Relaxed structures from a DFT study of BH3 adsorbed on Mo(321)

They can include metastable forms and reference structures, such as a clean host or a free molecule. Learned potentials proposed many of the starting structures, and made any amorphous part.

A slab (BH3Mo66), relaxed in rev-vdW-DF2 with the first 30 atoms held:
70
Lattice="9.9571 0 0 -1.9914 11.1768 0 0 0 22.5" pbc="T T F"
Mo 0 0 6
Mo 7.966 1.863 6
Mo 5.974 3.726 6
Mo 3.983 5.588 6
Mo 1.991 7.451 6
Mo 0 9.314 6
Mo 2.987 0.532 6.841
Mo 0.996 2.395 6.841
Mo 8.961 4.258 6.841
Mo 6.97 6.121 6.841
Mo 4.978 7.983 6.841
Mo 2.987 9.846 6.841
Mo 5.974 1.065 7.683
Mo 3.983 2.927 7.683
Mo 1.991 4.79 7.683
Mo 0 6.653 7.683
Mo 7.966 8.516 7.683
Mo 5.974 10.379 7.683
Mo 8.961 1.597 8.525
Mo 6.97 3.46 8.525
Mo 4.978 5.322 8.525
Mo 2.987 7.185 8.525
Mo 0.996 9.048 8.525
Mo -0.996 10.911 8.525
Mo 3.983 0.266 9.366
Mo 1.991 2.129 9.366
Mo 0 3.992 9.366
Mo 7.966 5.854 9.366
Mo 5.974 7.717 9.366
Mo 3.983 9.58 9.366
Mo 6.988 0.788 10.215
Mo 4.998 2.655 10.218
Mo 3.002 4.519 10.22
Mo 1.01 6.377 10.192
Mo -0.973 8.238 10.222
Mo 6.991 10.104 10.213
Mo 0.038 1.303 11.07
Mo 8.004 3.166 11.067
Mo 6.015 5.039 11.07
Mo 4.026 6.889 11.06
Mo 2.035 8.754 11.081
Mo 0.04 10.622 11.068
Mo 3.021 1.833 11.913
Mo 1.032 3.703 11.9
Mo -0.958 5.568 11.912
Mo 7.018 7.441 11.895
Mo 5.017 9.28 11.916
Mo 3.023 11.155 11.907
Mo 7.986 0.516 12.764
Mo 6.007 2.384 12.78
Mo 4.024 4.234 12.772
Mo 2.006 6.11 12.755
Mo 0.011 7.973 12.762
Mo 7.983 9.844 12.779
Mo 0.954 1.067 13.489
Mo 8.965 2.938 13.493
Mo 6.972 4.799 13.477
Mo 4.962 6.632 13.54
Mo 2.946 8.59 13.506
Mo 0.953 10.397 13.492
Mo 3.958 1.568 14.236
Mo -0.097 5.309 14.239
Mo 7.949 7.171 14.226
Mo 5.962 9.033 14.223
Mo 3.959 10.893 14.228
Mo 2.055 3.456 14.255
H 2.267 6.513 14.595
B 3.222 5.502 14.681
H 4.197 6.095 15.28
H 2.808 4.727 15.618

A slab (BH3Mo66), relaxed in rev-vdW-DF2 with the first 30 atoms held:
70
Lattice="9.9571 0 0 -1.9914 11.1768 0 0 0 22.5" pbc="T T F"
Mo 0 0 6
Mo 7.966 1.863 6
Mo 5.974 3.726 6
Mo 3.983 5.588 6
Mo 1.991 7.451 6
Mo 0 9.314 6
Mo 2.987 0.532 6.841
Mo 0.996 2.395 6.841
Mo 8.961 4.258 6.841
Mo 6.97 6.121 6.841
Mo 4.978 7.983 6.841
Mo 2.987 9.846 6.841
Mo 5.974 1.065 7.683
Mo 3.983 2.927 7.683
Mo 1.991 4.79 7.683
Mo 0 6.653 7.683
Mo 7.966 8.516 7.683
Mo 5.974 10.379 7.683
Mo 8.961 1.597 8.525
Mo 6.97 3.46 8.525
Mo 4.978 5.322 8.525
Mo 2.987 7.185 8.525
Mo 0.996 9.048 8.525
Mo -0.996 10.911 8.525
Mo 3.983 0.266 9.366
Mo 1.991 2.129 9.366
Mo 0 3.992 9.366
Mo 7.966 5.854 9.366
Mo 5.974 7.717 9.366
Mo 3.983 9.58 9.366
Mo 6.994 0.79 10.218
Mo 4.999 2.65 10.22
Mo 3.009 4.514 10.217
Mo 1.02 6.374 10.217
Mo -0.973 8.242 10.207
Mo 6.994 10.106 10.216
Mo 0.039 1.313 11.08
Mo 7.997 3.161 11.051
Mo 6.016 5.026 11.079
Mo 4.024 6.89 11.071
Mo 2.032 8.751 11.066
Mo 0.045 10.624 11.063
Mo 3.028 1.853 11.919
Mo 1.025 3.719 11.916
Mo -0.978 5.563 11.892
Mo 7.011 7.434 11.899
Mo 5.016 9.286 11.898
Mo 3.029 11.149 11.903
Mo 7.996 0.515 12.766
Mo 6.012 2.373 12.767
Mo 4.037 4.239 12.777
Mo 2.027 6.08 12.778
Mo 0.032 7.971 12.757
Mo 7.996 9.834 12.768
Mo 1.001 1.041 13.474
Mo 8.957 2.928 13.523
Mo 6.959 4.825 13.47
Mo 4.949 6.681 13.488
Mo 2.951 8.521 13.484
Mo 0.973 10.389 13.48
Mo 3.982 1.57 14.231
Mo 7.954 7.201 14.238
Mo 5.955 9.013 14.213
Mo 3.969 10.877 14.214
Mo 1.983 3.388 14.264
Mo -0.051 5.432 14.263
B 0.032 3.512 15.523
H 9.026 2.697 15.588
H 1.082 3.076 16.081
H -0.32 4.62 16.058

A slab (BH3Mo66), relaxed in rev-vdW-DF2 with the first 30 atoms held:
70
Lattice="9.9571 0 0 -1.9914 11.1768 0 0 0 22.5" pbc="T T F"
Mo 0 0 6
Mo 7.966 1.863 6
Mo 5.974 3.726 6
Mo 3.983 5.588 6
Mo 1.991 7.451 6
Mo 0 9.314 6
Mo 2.987 0.532 6.841
Mo 0.996 2.395 6.841
Mo 8.961 4.258 6.841
Mo 6.97 6.121 6.841
Mo 4.978 7.983 6.841
Mo 2.987 9.846 6.841
Mo 5.974 1.065 7.683
Mo 3.983 2.927 7.683
Mo 1.991 4.79 7.683
Mo 0 6.653 7.683
Mo 7.966 8.516 7.683
Mo 5.974 10.379 7.683
Mo 8.961 1.597 8.525
Mo 6.97 3.46 8.525
Mo 4.978 5.322 8.525
Mo 2.987 7.185 8.525
Mo 0.996 9.048 8.525
Mo -0.996 10.911 8.525
Mo 3.983 0.266 9.366
Mo 1.991 2.129 9.366
Mo 0 3.992 9.366
Mo 7.966 5.854 9.366
Mo 5.974 7.717 9.366
Mo 3.983 9.58 9.366
Mo 6.99 0.788 10.211
Mo 4.999 2.647 10.215
Mo 3.013 4.515 10.215
Mo 1.023 6.38 10.219
Mo -0.971 8.243 10.226
Mo 6.989 10.101 10.213
Mo 0.028 10.622 11.046
Mo 0.042 1.303 11.076
Mo 8.004 3.169 11.069
Mo 6.016 5.024 11.067
Mo 4.024 6.899 11.07
Mo 2.024 8.765 11.075
Mo 3.02 1.834 11.912
Mo 1.038 3.703 11.903
Mo -0.959 5.56 11.903
Mo 7.005 7.424 11.908
Mo 5.018 9.313 11.932
Mo 3.022 11.151 11.903
Mo 8.028 0.537 12.757
Mo 6.002 2.355 12.777
Mo 4.017 4.242 12.77
Mo 2.02 6.107 12.772
Mo 0.023 7.964 12.754
Mo 7.995 9.83 12.767
Mo 0.97 1.102 13.489
Mo 8.928 2.952 13.493
Mo 6.937 4.795 13.487
Mo 4.971 6.657 13.485
Mo 2.999 8.467 13.525
Mo 0.97 10.408 13.511
Mo 3.954 1.655 14.242
Mo 1.985 3.441 14.231
Mo -0.025 5.291 14.216
Mo 7.955 7.155 14.214
Mo 5.98 9.048 14.229
Mo 3.965 10.932 14.271
B 2.269 9.751 15.304
H 2.486 8.493 15.436
H 1.059 10.01 15.554
H 3.066 10.414 16.04
